Relaxed structures: Fm-3m TiC(100) on P42/mnm CrO2(110)

2 cells of TiC(100) on 1 of CrO2(110), with [011] along [001]; the film is strained by +1.9% and −4.7% in the plane and +0.8% along its normal. The learned potential PET-MAD placed the film on the substrate, for up to three pairs of terminations. DFT then relaxed up to 6 Å on each side of the interface, with the rest of the substrate held and the rest of the film rigid, and the same atoms of each slab alone.

The interface (12 C, 8 Cr, 16 O and 12 Ti atoms), relaxed in r2SCAN+rVV10:
48
Lattice="2.9141 0 0 0 6.2314 0 0 0 38.4" pbc="T T F"
O 0 0 7.215
Cr 1.457 0 8.445
O 1.457 1.886 8.445
Cr 0 3.116 8.445
O 1.457 4.346 8.445
O 0 0 9.675
O 0 3.116 10.331
Cr 0 0 11.561
O 1.457 1.23 11.561
Cr 1.457 3.116 11.561
O 1.457 5.002 11.561
O 0 3.116 12.791
O 0 0 13.447
Cr 2.911 3.12 14.603
O 1.454 4.346 14.627
O 1.454 1.885 14.697
Cr 1.455 6.219 14.696
O 0.001 6.181 15.98
O 0 3.26 16.514
Cr 1.457 3.177 17.613
Cr 0.001 0.062 17.861
O 1.458 1.304 17.941
O 1.457 5.002 18.261
O 0.002 2.958 19.094
C 0.003 0.436 20.297
Ti 1.459 1.942 20.264
C 0.003 3.618 20.327
Ti 1.459 5.206 20.371
Ti 0.003 0.421 22.523
C 1.46 1.962 22.47
Ti 0.003 3.503 22.483
C 1.46 5.08 22.477
C 0.003 0.395 24.656
Ti 1.46 1.96 24.663
C 0.003 3.509 24.65
Ti 1.46 5.067 24.666
Ti 0.002 0.392 26.83
C 1.46 1.948 26.841
Ti 0.002 3.507 26.83
C 1.46 5.064 26.841
C 0.001 0.39 29.006
Ti 1.459 1.949 28.985
C 0.001 3.506 29.006
Ti 1.459 5.065 28.985
Ti 0.001 0.39 31.089
Ti 0.001 3.506 31.089
C 1.459 1.948 31.197
C 1.459 5.064 31.197

The strained slab of Fm-3m TiC(100) alone (12 C and 12 Ti atoms), relaxed in r2SCAN+rVV10:
24
Lattice="2.9141 0 0 0 6.2314 0 0 0 24" pbc="T T F"
C 0.022 0.48 6.535
C 0.022 3.595 6.535
Ti 1.479 2.038 6.635
Ti 1.479 5.154 6.635
C 1.479 2.038 8.727
C 1.479 5.154 8.727
Ti 0.022 0.48 8.755
Ti 0.022 3.596 8.755
C 0.022 0.48 10.904
Ti 1.479 2.038 10.916
C 0.022 3.596 10.904
Ti 1.479 5.154 10.916
Ti 0.022 0.48 13.082
C 1.48 2.037 13.093
Ti 0.022 3.596 13.082
C 1.48 5.152 13.093
Ti 1.479 2.038 15.237
Ti 1.479 5.154 15.237
C 0.021 0.479 15.258
C 0.021 3.595 15.258
Ti 0.021 0.479 17.341
Ti 0.021 3.595 17.341
C 1.479 2.037 17.449
C 1.479 5.153 17.449
